Relaxed structures from a DFT study of an N vacancy near the interface of pseudomorphic Al0.25Ga0.75N on GaN(0001)

They can include metastable forms and reference structures, such as a clean host or a free molecule. Learned potentials proposed many of the starting structures, and made any amorphous part.

A periodic cell (Al20Ga140N159, charge -4, net moment 1 μB), relaxed in r2SCAN:
319
Lattice="12.7344 0 0 0 11.0283 0 0 0 25.7721" pbc="T T T"
N 9.486 1.801 0.584
N 3.152 1.83 0.672
N 12.703 1.83 0.704
N 1.57 4.586 0.711
N 4.748 4.594 0.721
N 7.932 4.584 0.709
N 11.123 4.573 0.704
N 3.164 7.35 0.715
N 6.347 7.334 0.673
N 9.541 7.33 0.717
N 12.718 7.342 0.665
N 1.574 10.102 0.711
N 4.753 10.098 0.727
N 11.121 10.092 0.705
N 6.302 1.851 0.82
N 7.939 10.048 0.819
Ga 1.565 0.916 1.328
Ga 7.916 0.895 1.317
Ga 11.079 0.916 1.284
Ga 9.517 3.625 1.285
Ga 3.166 3.661 1.335
Ga 12.711 3.662 1.336
Ga 1.569 6.428 1.331
Ga 4.761 6.428 1.335
Ga 7.94 6.42 1.329
Ga 11.13 6.413 1.326
Ga 3.165 9.186 1.346
Ga 12.711 9.18 1.325
Ga 4.735 0.913 1.358
Ga 6.34 3.675 1.361
Ga 6.342 9.161 1.357
Ga 9.536 9.165 1.357
N 1.57 0.912 3.289
N 4.739 0.903 3.321
N 7.942 0.91 3.302
N 11.114 0.913 3.264
N 3.164 3.665 3.295
N 6.348 3.682 3.321
N 9.532 3.656 3.265
N 12.718 3.666 3.292
N 1.573 6.425 3.29
N 4.757 6.427 3.296
N 7.943 6.426 3.293
N 11.131 6.419 3.287
N 3.161 9.18 3.302
N 6.335 9.17 3.321
N 9.547 9.172 3.318
N 12.718 9.179 3.287
Ga 3.157 1.829 3.937
Ga 6.347 1.829 3.915
Ga 9.528 1.826 3.92
Ga 12.705 1.825 3.912
Ga 1.573 4.586 3.924
Ga 4.755 4.59 3.934
Ga 7.95 4.585 3.921
Ga 11.119 4.578 3.911
Ga 3.165 7.344 3.928
Ga 6.351 7.337 3.938
Ga 9.539 7.338 3.928
Ga 12.716 7.343 3.925
Ga 1.571 10.102 3.924
Ga 4.752 10.097 3.943
Ga 7.942 10.098 3.913
Ga 11.128 10.107 3.919
N 3.165 1.834 5.893
N 6.351 1.832 5.883
N 9.539 1.832 5.881
N 12.718 1.831 5.875
N 1.577 4.59 5.882
N 4.758 4.591 5.891
N 7.951 4.588 5.884
N 11.128 4.587 5.874
N 3.17 7.346 5.886
N 6.355 7.341 5.894
N 9.54 7.342 5.887
N 12.721 7.347 5.882
N 1.578 10.104 5.883
N 4.759 10.101 5.899
N 7.946 10.101 5.882
N 11.133 10.107 5.881
Ga 1.574 0.913 6.519
Ga 4.762 0.915 6.52
Ga 7.945 0.912 6.511
Ga 11.129 0.914 6.517
Ga 3.168 3.672 6.523
Ga 6.356 3.669 6.515
Ga 9.54 3.668 6.517
Ga 12.72 3.669 6.514
Ga 1.579 6.427 6.519
Ga 4.761 6.427 6.525
Ga 7.949 6.423 6.522
Ga 11.131 6.423 6.516
Ga 3.168 9.184 6.526
Ga 6.357 9.183 6.52
Ga 9.539 9.185 6.513
Ga 12.721 9.186 6.518
N 1.584 0.915 8.476
N 4.769 0.917 8.478
N 7.953 0.916 8.472
N 11.137 0.916 8.475
N 3.177 3.674 8.479
N 6.361 3.674 8.478
N 9.546 3.673 8.475
N 12.728 3.673 8.475
N 1.586 6.43 8.476
N 4.768 6.431 8.481
N 7.954 6.429 8.479
N 11.138 6.429 8.474
N 3.176 9.186 8.484
N 6.362 9.187 8.478
N 9.546 9.187 8.476
N 12.729 9.187 8.475
Ga 3.177 1.835 9.112
Ga 6.362 1.834 9.111
Ga 9.544 1.835 9.108
Ga 12.728 1.834 9.113
Ga 1.586 4.593 9.114
Ga 4.769 4.593 9.115
Ga 7.955 4.592 9.113
Ga 11.136 4.593 9.112
Ga 3.177 7.348 9.118
Ga 6.362 7.35 9.113
Ga 9.546 7.348 9.111
Ga 12.729 7.349 9.111
Ga 1.584 10.107 9.115
Ga 4.771 10.107 9.114
Ga 7.953 10.108 9.111
Ga 11.138 10.107 9.111
N 0 1.836 11.072
N 3.182 1.839 11.068
N 6.365 1.836 11.071
N 9.55 1.839 11.065
N 1.594 4.598 11.073
N 4.771 4.598 11.073
N 7.96 4.598 11.072
N 11.14 4.598 11.071
N 0 7.353 11.066
N 3.182 7.35 11.076
N 6.365 7.353 11.068
N 9.55 7.35 11.069
N 1.589 10.112 11.074
N 4.776 10.111 11.073
N 7.955 10.111 11.07
N 11.145 10.111 11.071
Ga 1.594 0.921 11.711
Ga 4.773 0.921 11.71
Ga 7.96 0.921 11.707
Ga 11.141 0.921 11.707
Ga 0.001 3.678 11.697
Ga 3.183 3.675 11.712
Ga 6.366 3.677 11.697
Ga 9.55 3.676 11.707
Ga 1.59 6.435 11.713
Ga 4.777 6.435 11.713
Ga 7.957 6.436 11.709
Ga 11.144 6.437 11.709
Ga 0 9.189 11.71
Ga 3.184 9.191 11.702
Ga 6.366 9.19 11.71
Ga 9.55 9.191 11.695
N 0.009 3.682 13.645
N 6.372 3.68 13.645
N 9.556 9.193 13.643
N 1.634 0.94 13.672
N 4.75 0.941 13.672
N 7.997 0.941 13.668
N 11.12 0.941 13.669
N 3.191 3.643 13.675
N 9.558 3.646 13.669
N 1.568 6.455 13.676
N 4.813 6.455 13.676
N 7.932 6.458 13.67
N 11.181 6.459 13.67
N 0.01 9.157 13.671
N 3.191 9.194 13.652
N 6.372 9.158 13.672
Ga 0.011 1.844 14.283
Al 3.193 1.842 14.279
Ga 6.374 1.844 14.287
Al 9.558 1.843 14.269
Ga 1.6 4.599 14.292
Ga 4.783 4.599 14.293
Ga 7.961 4.602 14.283
Ga 11.153 4.602 14.282
Al 0.008 7.357 14.278
Ga 3.191 7.357 14.295
Al 6.373 7.358 14.28
Ga 9.557 7.358 14.289
Ga 1.601 10.113 14.292
Ga 4.782 10.114 14.293
Ga 7.966 10.113 14.286
Ga 11.149 10.109 14.282
N 3.199 1.845 16.171
N 9.566 1.848 16.157
N 0.021 1.885 16.235
N 6.378 1.883 16.238
N 1.574 4.585 16.248
N 4.818 4.585 16.249
N 7.931 4.59 16.233
N 11.192 4.59 16.234
N 0.012 7.359 16.17
N 6.376 7.362 16.171
N 9.559 7.396 16.244
N 1.636 10.098 16.248
N 4.755 10.099 16.248
N 8.001 10.097 16.238
N 11.122 10.09 16.233
N 3.195 7.396 16.252
Ga 7.977 0.93 16.842
Ga 11.159 0.924 16.825
Al 0.012 3.684 16.846
Ga 9.561 3.689 16.825
Al 9.559 9.199 16.849
Ga 1.615 0.931 16.856
Ga 4.786 0.931 16.861
Ga 3.198 3.675 16.859
Al 6.38 3.681 16.85
Ga 1.597 6.444 16.857
Ga 4.795 6.444 16.861
Ga 7.961 6.446 16.856
Ga 11.159 6.447 16.854
Ga 0.011 9.19 16.854
Al 3.197 9.199 16.855
Ga 6.381 9.193 16.861
N 0.015 3.686 18.732
N 6.385 3.681 18.733
N 3.201 9.198 18.742
N 9.562 9.205 18.732
N 1.651 0.948 18.807
N 4.769 0.947 18.808
N 11.15 0.934 18.759
N 8.021 0.955 18.779
N 3.202 3.645 18.811
N 9.565 3.676 18.759
N 1.573 6.46 18.811
N 4.826 6.461 18.814
N 7.937 6.468 18.806
N 11.189 6.469 18.805
N 0.018 9.16 18.806
N 6.386 9.168 18.809
Al 9.597 1.866 19.338
Al 3.213 1.844 19.424
Ga 6.409 1.846 19.445
Ga 0.016 1.851 19.414
Ga 1.601 4.597 19.419
Ga 4.807 4.595 19.428
Ga 7.967 4.601 19.415
Ga 11.158 4.603 19.414
Al 0.012 7.363 19.418
Ga 3.201 7.367 19.424
Al 6.384 7.371 19.425
Ga 9.56 7.379 19.424
Ga 1.614 10.115 19.421
Ga 4.79 10.118 19.43
Ga 7.984 10.141 19.445
Ga 11.147 10.117 19.412
N 9.705 1.928 21.151
N 3.216 1.843 21.304
N 0.014 7.367 21.3
N 6.38 7.369 21.306
N 0.045 1.886 21.361
N 6.413 1.874 21.374
N 1.578 4.585 21.371
N 4.83 4.581 21.377
N 7.939 4.585 21.362
N 11.204 4.609 21.361
N 3.197 7.398 21.375
N 9.558 7.409 21.372
N 1.64 10.097 21.372
N 4.757 10.098 21.377
N 8.008 10.131 21.374
N 11.12 10.1 21.36
Ga 1.628 0.934 21.981
Ga 4.826 0.938 21.998
Ga 11.148 0.947 21.956
Al 0.012 3.684 21.969
Ga 3.205 3.671 21.982
Al 6.394 3.654 22.005
Ga 9.575 3.668 21.957
Ga 1.595 6.447 21.979
Ga 4.803 6.443 21.987
Ga 7.962 6.441 21.984
Ga 11.155 6.456 21.982
Ga 0.003 9.199 21.98
Al 3.203 9.201 21.985
Ga 6.406 9.217 21.998
Al 9.54 9.223 22.003
Ga 8.162 1.037 22.15
N 1.625 0.943 23.934
N 4.734 0.939 23.941
N 11.105 0.937 23.907
N 3.174 3.636 23.935
N 9.546 3.632 23.908
N 6.34 3.672 23.882
N 12.733 3.675 23.858
N 7.916 6.441 23.935
N 11.177 6.445 23.933
N 1.552 6.454 23.932
N 4.803 6.457 23.939
N 6.362 9.145 23.941
N 3.178 9.193 23.873
N 9.536 9.167 23.88
N 12.728 9.15 23.931
Al 9.362 1.729 24.361
Al 3.193 1.835 24.543
Ga 12.708 1.836 24.519
Ga 1.58 4.589 24.528
Ga 4.783 4.581 24.537
Ga 7.937 4.559 24.517
Ga 11.126 4.572 24.519
Ga 3.182 7.361 24.532
Al 6.37 7.359 24.543
Ga 9.536 7.359 24.531
Al 12.723 7.352 24.537
Ga 1.588 10.11 24.528
Ga 4.786 10.116 24.536
Ga 11.097 10.11 24.515
Ga 6.503 1.714 24.589
Ga 7.92 10.289 24.587

A periodic cell (Al20Ga140N159, charge -3), relaxed in r2SCAN:
319
Lattice="12.7344 0 0 0 11.0283 0 0 0 25.7721" pbc="T T T"
N 9.491 1.808 0.545
N 3.157 1.825 0.67
N 12.709 1.837 0.701
N 1.578 4.586 0.708
N 4.762 4.576 0.714
N 7.94 4.582 0.704
N 11.13 4.586 0.699
N 3.168 7.34 0.71
N 6.346 7.33 0.671
N 9.533 7.345 0.708
N 12.719 7.347 0.662
N 1.571 10.1 0.707
N 4.747 10.091 0.717
N 11.117 10.101 0.702
N 6.325 1.833 0.785
N 7.934 10.068 0.789
Ga 1.569 0.913 1.333
Ga 7.933 0.901 1.336
Ga 11.091 0.922 1.288
Ga 9.529 3.637 1.288
Ga 3.169 3.656 1.337
Ga 12.718 3.67 1.339
Ga 1.569 6.428 1.333
Ga 4.762 6.415 1.335
Ga 7.94 6.421 1.332
Ga 11.127 6.428 1.327
Ga 3.16 9.177 1.347
Ga 12.71 9.182 1.329
Ga 4.738 0.903 1.356
Ga 6.351 3.663 1.352
Ga 6.335 9.158 1.357
Ga 9.531 9.176 1.352
N 1.574 0.911 3.288
N 4.749 0.905 3.31
N 7.951 0.913 3.298
N 11.116 0.917 3.259
N 3.169 3.664 3.293
N 6.354 3.673 3.308
N 9.538 3.656 3.258
N 12.722 3.669 3.29
N 1.574 6.426 3.288
N 4.76 6.423 3.292
N 7.945 6.424 3.289
N 11.13 6.425 3.284
N 3.163 9.179 3.3
N 6.342 9.172 3.311
N 9.543 9.178 3.307
N 12.717 9.182 3.285
Ga 3.163 1.829 3.938
Ga 6.352 1.829 3.924
Ga 9.536 1.831 3.929
Ga 12.711 1.828 3.915
Ga 1.578 4.587 3.927
Ga 4.761 4.586 3.933
Ga 7.953 4.583 3.92
Ga 11.124 4.583 3.913
Ga 3.168 7.341 3.93
Ga 6.353 7.336 3.938
Ga 9.539 7.341 3.929
Ga 12.718 7.345 3.928
Ga 1.573 10.101 3.928
Ga 4.755 10.096 3.942
Ga 7.944 10.099 3.923
Ga 11.128 10.109 3.92
N 3.17 1.833 5.89
N 6.355 1.831 5.884
N 9.542 1.834 5.883
N 12.721 1.832 5.874
N 1.581 4.59 5.883
N 4.763 4.589 5.888
N 7.953 4.588 5.879
N 11.13 4.589 5.873
N 3.173 7.346 5.886
N 6.357 7.342 5.891
N 9.541 7.345 5.885
N 12.723 7.348 5.882
N 1.58 10.104 5.883
N 4.762 10.102 5.894
N 7.947 10.103 5.883
N 11.133 10.108 5.879
Ga 1.577 0.914 6.521
Ga 4.765 0.914 6.523
Ga 7.949 0.913 6.518
Ga 11.133 0.915 6.521
Ga 3.172 3.672 6.525
Ga 6.36 3.67 6.519
Ga 9.543 3.671 6.521
Ga 12.722 3.67 6.516
Ga 1.581 6.428 6.522
Ga 4.764 6.427 6.526
Ga 7.952 6.425 6.522
Ga 11.133 6.426 6.518
Ga 3.171 9.184 6.527
Ga 6.358 9.184 6.523
Ga 9.542 9.186 6.518
Ga 12.723 9.187 6.52
N 1.587 0.917 8.477
N 4.771 0.917 8.479
N 7.956 0.917 8.476
N 11.139 0.917 8.477
N 3.18 3.675 8.479
N 6.364 3.674 8.479
N 9.548 3.674 8.477
N 12.731 3.674 8.476
N 1.588 6.431 8.477
N 4.771 6.431 8.481
N 7.956 6.43 8.478
N 11.139 6.43 8.475
N 3.179 9.187 8.484
N 6.364 9.188 8.479
N 9.548 9.188 8.478
N 12.73 9.188 8.476
Ga 3.18 1.836 9.114
Ga 6.364 1.835 9.115
Ga 9.547 1.836 9.112
Ga 12.731 1.836 9.115
Ga 1.589 4.594 9.115
Ga 4.771 4.594 9.117
Ga 7.957 4.594 9.116
Ga 11.139 4.594 9.115
Ga 3.18 7.349 9.119
Ga 9.548 7.349 9.113
Ga 6.364 7.35 9.115
Ga 12.731 7.35 9.112
Ga 1.586 10.108 9.117
Ga 4.773 10.108 9.117
Ga 7.955 10.108 9.114
Ga 11.14 10.108 9.114
N 0.002 1.837 11.074
N 3.185 1.84 11.069
N 6.368 1.837 11.073
N 9.552 1.84 11.068
N 1.596 4.599 11.074
N 4.774 4.599 11.075
N 7.962 4.599 11.074
N 11.141 4.599 11.073
N 0.001 7.354 11.068
N 3.184 7.351 11.077
N 6.367 7.354 11.07
N 9.551 7.351 11.072
N 1.591 10.112 11.075
N 4.778 10.112 11.075
N 7.957 10.112 11.073
N 11.146 10.112 11.073
Ga 1.596 0.922 11.712
Ga 4.776 0.922 11.712
Ga 7.962 0.922 11.71
Ga 11.143 0.922 11.71
Ga 0.002 3.679 11.698
Ga 3.186 3.676 11.713
Ga 6.368 3.678 11.7
Ga 9.552 3.677 11.71
Ga 1.591 6.436 11.713
Ga 4.779 6.436 11.715
Ga 7.958 6.437 11.712
Ga 11.145 6.438 11.71
Ga 0.002 9.19 11.711
Ga 3.185 9.192 11.703
Ga 6.368 9.19 11.713
Ga 9.551 9.192 11.698
N 0.01 3.683 13.647
N 6.374 3.681 13.648
N 9.557 9.195 13.646
N 1.635 0.942 13.674
N 4.753 0.941 13.675
N 7.999 0.942 13.672
N 11.121 0.942 13.673
N 3.193 3.644 13.677
N 9.559 3.648 13.673
N 1.568 6.457 13.677
N 4.815 6.456 13.678
N 7.934 6.459 13.675
N 11.181 6.46 13.673
N 0.009 9.159 13.674
N 3.192 9.194 13.653
N 6.374 9.159 13.676
Ga 0.012 1.845 14.283
Al 3.195 1.843 14.279
Ga 6.376 1.844 14.288
Al 9.559 1.845 14.272
Ga 1.601 4.6 14.29
Ga 4.785 4.599 14.293
Ga 7.963 4.603 14.286
Ga 11.154 4.604 14.284
Al 0.008 7.358 14.278
Ga 3.192 7.358 14.293
Al 6.374 7.359 14.282
Ga 9.557 7.36 14.291
Ga 1.601 10.114 14.29
Ga 4.784 10.114 14.294
Ga 7.967 10.114 14.288
Ga 11.149 10.111 14.284
N 3.202 1.846 16.173
N 9.567 1.85 16.162
N 0.02 1.886 16.237
N 6.38 1.883 16.242
N 1.577 4.586 16.248
N 7.933 4.59 16.241
N 11.192 4.593 16.238
N 0.012 7.361 16.171
N 6.377 7.363 16.177
N 9.559 7.4 16.249
N 1.635 10.098 16.248
N 8 10.1 16.243
N 11.12 10.093 16.239
N 4.821 4.584 16.252
N 3.196 7.395 16.252
N 4.756 10.1 16.253
Ga 1.616 0.931 16.849
Ga 7.979 0.932 16.844
Ga 11.159 0.927 16.828
Al 0.014 3.687 16.841
Ga 9.563 3.69 16.829
Ga 4.789 0.931 16.86
Ga 3.2 3.676 16.856
Al 6.381 3.68 16.853
Ga 1.597 6.445 16.853
Ga 4.795 6.442 16.859
Ga 7.963 6.447 16.857
Ga 11.158 6.451 16.852
Ga 0.01 9.192 16.851
Al 3.197 9.198 16.851
Ga 6.382 9.195 16.863
Al 9.557 9.202 16.852
N 0.017 3.691 18.73
N 6.388 3.674 18.742
N 3.197 9.195 18.74
N 9.554 9.211 18.742
N 1.652 0.948 18.803
N 4.773 0.948 18.815
N 11.149 0.94 18.769
N 8.025 0.958 18.787
N 3.205 3.646 18.812
N 9.569 3.676 18.77
N 1.571 6.462 18.81
N 4.826 6.455 18.816
N 7.939 6.467 18.813
N 11.184 6.477 18.808
N 0.013 9.164 18.807
N 6.388 9.169 18.818
Al 9.597 1.868 19.345
Al 3.212 1.844 19.415
Ga 6.413 1.84 19.449
Ga 0.023 1.856 19.403
Ga 1.605 4.599 19.413
Ga 4.81 4.59 19.43
Ga 7.967 4.601 19.414
Ga 11.164 4.613 19.404
Al 0.012 7.367 19.413
Ga 3.2 7.363 19.418
Al 6.382 7.367 19.42
Ga 9.557 7.386 19.427
Ga 1.611 10.116 19.413
Ga 4.785 10.114 19.422
Ga 11.143 10.119 19.411
Ga 7.979 10.149 19.452
N 9.692 1.926 21.172
N 3.216 1.84 21.296
N 0.012 7.372 21.298
N 6.375 7.362 21.302
N 0.049 1.895 21.354
N 6.427 1.852 21.395
N 1.584 4.585 21.367
N 4.844 4.561 21.388
N 7.938 4.582 21.37
N 11.211 4.625 21.357
N 3.198 7.386 21.373
N 9.547 7.429 21.388
N 1.632 10.096 21.369
N 4.742 10.088 21.369
N 11.107 10.105 21.367
N 7.991 10.157 21.4
Ga 11.169 0.951 21.936
Ga 9.589 3.695 21.938
Ga 1.628 0.931 21.972
Ga 4.809 0.922 21.981
Al 6.405 3.63 22.01
Al 0.018 3.694 21.963
Ga 3.206 3.665 21.977
Ga 1.591 6.445 21.974
Ga 4.801 6.427 21.983
Ga 7.955 6.443 21.98
Ga 11.151 6.474 21.976
Al 3.188 9.188 21.977
Ga 6.381 9.205 21.985
Al 9.519 9.247 22.009
Ga 12.73 9.201 21.973
Ga 8.166 1.048 22.152
N 1.615 0.935 23.926
N 4.67 0.899 23.92
N 11.143 0.947 23.894
N 6.4 3.536 23.903
N 3.178 3.619 23.93
N 0 3.692 23.855
N 9.581 3.684 23.895
N 4.802 6.39 23.937
N 7.906 6.433 23.933
N 1.538 6.451 23.928
N 11.15 6.5 23.929
N 6.289 9.082 23.923
N 3.143 9.158 23.865
N 12.699 9.159 23.927
N 9.437 9.281 23.902
Al 9.541 1.847 24.354
Al 3.168 1.824 24.543
Ga 0 1.854 24.521
Ga 4.809 4.512 24.535
Ga 1.591 4.591 24.528
Ga 7.947 4.554 24.522
Ga 11.149 4.628 24.52
Ga 3.179 7.326 24.53
Al 6.344 7.316 24.544
Ga 9.498 7.41 24.53
Al 12.717 7.366 24.538
Ga 1.568 10.102 24.526
Ga 4.729 10.076 24.528
Ga 11.085 10.123 24.52
Ga 6.415 1.555 24.598
Ga 7.731 10.266 24.601

A periodic cell (Al20Ga140N159, charge -1), relaxed in r2SCAN:
319
Lattice="12.7344 0 0 0 11.0283 0 0 0 25.7721" pbc="T T T"
N 9.491 1.808 0.554
N 3.156 1.825 0.677
N 12.708 1.836 0.708
N 1.577 4.585 0.715
N 4.76 4.576 0.721
N 7.939 4.582 0.711
N 11.129 4.585 0.707
N 3.167 7.339 0.717
N 6.345 7.331 0.679
N 9.533 7.344 0.716
N 12.717 7.346 0.671
N 1.57 10.1 0.715
N 4.746 10.09 0.725
N 11.116 10.1 0.709
N 6.325 1.833 0.793
N 7.933 10.068 0.799
Ga 1.568 0.913 1.335
Ga 7.932 0.901 1.338
Ga 11.091 0.92 1.29
Ga 9.527 3.638 1.289
Ga 3.168 3.656 1.339
Ga 12.717 3.67 1.341
Ga 1.568 6.427 1.335
Ga 4.761 6.415 1.336
Ga 7.939 6.422 1.333
Ga 11.126 6.427 1.329
Ga 3.158 9.176 1.349
Ga 12.709 9.182 1.331
Ga 4.737 0.903 1.358
Ga 6.35 3.663 1.354
Ga 6.334 9.159 1.36
Ga 9.53 9.175 1.354
N 1.572 0.911 3.295
N 4.747 0.904 3.318
N 7.95 0.913 3.306
N 11.115 0.917 3.265
N 3.167 3.664 3.3
N 6.352 3.673 3.316
N 9.537 3.656 3.265
N 12.72 3.669 3.297
N 1.572 6.426 3.296
N 4.758 6.422 3.299
N 7.944 6.424 3.297
N 11.129 6.424 3.291
N 3.162 9.179 3.307
N 6.34 9.172 3.319
N 9.541 9.177 3.315
N 12.716 9.181 3.293
Ga 3.161 1.829 3.938
Ga 6.351 1.829 3.923
Ga 9.535 1.83 3.929
Ga 12.71 1.828 3.915
Ga 1.577 4.587 3.927
Ga 4.76 4.586 3.933
Ga 7.951 4.583 3.92
Ga 11.122 4.583 3.913
Ga 3.167 7.341 3.93
Ga 6.351 7.335 3.938
Ga 9.537 7.342 3.93
Ga 12.716 7.345 3.928
Ga 1.572 10.101 3.928
Ga 4.753 10.096 3.942
Ga 7.943 10.098 3.922
Ga 11.126 10.109 3.92
N 3.169 1.833 5.894
N 6.355 1.831 5.888
N 9.541 1.834 5.887
N 12.72 1.832 5.878
N 1.58 4.59 5.886
N 4.763 4.589 5.892
N 7.953 4.588 5.883
N 11.13 4.589 5.877
N 3.172 7.345 5.889
N 6.356 7.342 5.895
N 9.541 7.345 5.889
N 12.723 7.347 5.886
N 1.579 10.104 5.888
N 4.761 10.101 5.899
N 7.947 10.103 5.887
N 11.133 10.108 5.883
Ga 1.577 0.914 6.519
Ga 4.764 0.914 6.522
Ga 7.947 0.913 6.516
Ga 11.132 0.915 6.52
Ga 3.171 3.672 6.523
Ga 6.359 3.67 6.517
Ga 9.542 3.671 6.52
Ga 12.722 3.67 6.514
Ga 1.58 6.428 6.52
Ga 4.763 6.427 6.525
Ga 7.951 6.425 6.521
Ga 11.132 6.426 6.517
Ga 3.17 9.184 6.525
Ga 6.357 9.183 6.521
Ga 9.541 9.186 6.515
Ga 12.722 9.186 6.518
N 1.585 0.917 8.476
N 4.769 0.917 8.479
N 7.954 0.917 8.475
N 11.138 0.917 8.476
N 3.178 3.675 8.479
N 6.362 3.675 8.478
N 9.546 3.675 8.476
N 12.729 3.674 8.475
N 1.586 6.431 8.477
N 4.769 6.431 8.48
N 7.954 6.43 8.478
N 11.138 6.43 8.474
N 3.176 9.187 8.483
N 6.362 9.188 8.479
N 9.546 9.188 8.476
N 12.728 9.188 8.476
Ga 3.178 1.836 9.111
Ga 6.363 1.835 9.112
Ga 9.546 1.836 9.11
Ga 12.729 1.836 9.113
Ga 1.587 4.594 9.113
Ga 4.77 4.594 9.114
Ga 7.956 4.594 9.113
Ga 11.137 4.594 9.112
Ga 3.178 7.349 9.117
Ga 9.546 7.349 9.11
Ga 6.363 7.35 9.112
Ga 12.729 7.35 9.11
Ga 1.585 10.108 9.114
Ga 4.772 10.108 9.114
Ga 7.953 10.108 9.111
Ga 11.139 10.108 9.112
N 0.002 1.838 11.068
N 3.185 1.84 11.064
N 6.368 1.837 11.068
N 9.552 1.84 11.063
N 1.596 4.599 11.069
N 4.774 4.599 11.07
N 7.962 4.599 11.069
N 11.142 4.599 11.068
N 0.001 7.354 11.063
N 3.184 7.351 11.072
N 6.367 7.354 11.065
N 9.551 7.351 11.066
N 1.591 10.112 11.07
N 4.778 10.112 11.07
N 7.957 10.112 11.068
N 11.146 10.112 11.068
Ga 1.596 0.922 11.709
Ga 4.775 0.922 11.71
Ga 7.962 0.922 11.708
Ga 11.143 0.922 11.707
Ga 0.002 3.679 11.696
Ga 3.185 3.676 11.71
Ga 6.368 3.678 11.697
Ga 9.552 3.677 11.708
Ga 1.591 6.436 11.711
Ga 4.779 6.436 11.712
Ga 7.958 6.437 11.709
Ga 11.145 6.438 11.708
Ga 0.002 9.19 11.709
Ga 3.185 9.192 11.701
Ga 6.368 9.191 11.71
Ga 9.551 9.192 11.696
N 0.009 3.684 13.64
N 6.372 3.682 13.641
N 3.191 9.195 13.646
N 9.555 9.195 13.639
N 1.633 0.942 13.666
N 4.752 0.941 13.667
N 7.997 0.943 13.664
N 11.12 0.942 13.664
N 3.191 3.645 13.668
N 9.557 3.649 13.665
N 1.568 6.457 13.669
N 4.813 6.456 13.671
N 7.933 6.459 13.667
N 11.18 6.46 13.665
N 0.008 9.159 13.666
N 6.372 9.16 13.668
Ga 0.011 1.846 14.282
Al 3.194 1.843 14.277
Ga 6.375 1.845 14.287
Al 9.559 1.845 14.269
Ga 1.601 4.601 14.289
Ga 4.784 4.6 14.292
Ga 7.962 4.603 14.284
Ga 11.152 4.604 14.282
Al 0.007 7.359 14.276
Ga 3.191 7.358 14.292
Al 6.374 7.36 14.28
Ga 9.556 7.36 14.29
Ga 1.6 10.114 14.289
Ga 4.783 10.115 14.293
Ga 7.966 10.115 14.287
Ga 11.148 10.112 14.283
N 3.202 1.846 16.168
N 0.021 1.886 16.231
N 6.38 1.883 16.236
N 9.567 1.85 16.157
N 1.577 4.586 16.241
N 4.821 4.585 16.245
N 7.933 4.591 16.234
N 11.191 4.594 16.232
N 0.012 7.362 16.166
N 3.196 7.395 16.245
N 6.377 7.364 16.172
N 9.559 7.4 16.242
N 1.635 10.099 16.241
N 4.757 10.1 16.246
N 8 10.101 16.236
N 11.121 10.093 16.232
Ga 7.979 0.932 16.844
Ga 11.159 0.927 16.829
Al 0.014 3.687 16.841
Ga 9.563 3.691 16.83
Ga 1.616 0.932 16.85
Ga 4.789 0.932 16.861
Ga 3.2 3.677 16.856
Al 6.381 3.681 16.852
Ga 1.597 6.446 16.854
Ga 4.795 6.443 16.86
Ga 7.963 6.448 16.858
Ga 11.158 6.452 16.853
Ga 0.01 9.193 16.852
Al 3.197 9.198 16.851
Ga 6.382 9.195 16.863
Al 9.557 9.203 16.852
N 0.017 3.692 18.728
N 6.387 3.676 18.74
N 3.197 9.196 18.738
N 9.553 9.212 18.74
N 1.651 0.948 18.8
N 4.773 0.948 18.811
N 11.15 0.94 18.767
N 8.024 0.959 18.785
N 3.205 3.648 18.809
N 9.568 3.678 18.768
N 1.571 6.462 18.807
N 4.825 6.456 18.813
N 7.939 6.467 18.81
N 11.184 6.478 18.805
N 0.012 9.165 18.804
N 6.388 9.17 18.815
Al 9.597 1.869 19.346
Al 3.212 1.845 19.416
Ga 6.413 1.842 19.45
Ga 0.023 1.857 19.405
Ga 1.605 4.6 19.415
Ga 4.81 4.591 19.432
Ga 7.967 4.602 19.416
Ga 11.164 4.613 19.407
Al 0.012 7.367 19.414
Ga 3.2 7.364 19.42
Al 6.382 7.368 19.422
Ga 9.556 7.386 19.43
Ga 1.611 10.116 19.416
Ga 4.784 10.115 19.424
Ga 11.143 10.119 19.413
Ga 7.979 10.15 19.454
N 9.693 1.927 21.174
N 3.215 1.841 21.298
N 0.012 7.373 21.3
N 6.375 7.363 21.304
N 0.05 1.895 21.356
N 6.427 1.853 21.395
N 1.584 4.586 21.369
N 4.844 4.562 21.39
N 7.938 4.583 21.371
N 11.21 4.625 21.358
N 3.198 7.386 21.375
N 9.547 7.43 21.389
N 1.632 10.097 21.37
N 4.743 10.089 21.371
N 11.108 10.105 21.369
N 7.991 10.159 21.401
Ga 11.17 0.951 21.938
Ga 9.588 3.696 21.94
Ga 1.628 0.932 21.975
Ga 4.809 0.922 21.983
Al 6.404 3.631 22.012
Al 0.018 3.694 21.966
Ga 3.206 3.666 21.98
Ga 1.591 6.445 21.977
Ga 4.801 6.428 21.985
Ga 7.955 6.444 21.982
Ga 11.151 6.475 21.979
Al 3.188 9.188 21.98
Ga 6.382 9.206 21.987
Al 9.519 9.247 22.012
Ga 12.731 9.202 21.976
Ga 8.166 1.051 22.149
N 1.614 0.934 23.931
N 4.67 0.899 23.925
N 11.143 0.946 23.899
N 6.399 3.536 23.909
N 3.177 3.619 23.935
N -0.001 3.692 23.86
N 9.579 3.683 23.901
N 4.801 6.391 23.942
N 7.905 6.433 23.938
N 1.538 6.45 23.933
N 11.149 6.499 23.935
N 6.29 9.085 23.928
N 3.143 9.159 23.871
N 12.698 9.159 23.932
N 9.437 9.281 23.908
Al 9.541 1.845 24.355
Al 3.167 1.824 24.546
Ga -0.001 1.853 24.524
Ga 4.808 4.513 24.538
Ga 1.59 4.591 24.53
Ga 7.946 4.555 24.524
Ga 11.147 4.627 24.523
Ga 3.178 7.326 24.532
Al 6.344 7.318 24.547
Ga 9.498 7.409 24.533
Al 12.717 7.365 24.541
Ga 1.568 10.102 24.529
Ga 4.729 10.077 24.531
Ga 11.085 10.122 24.523
Ga 6.411 1.557 24.601
Ga 7.733 10.265 24.608
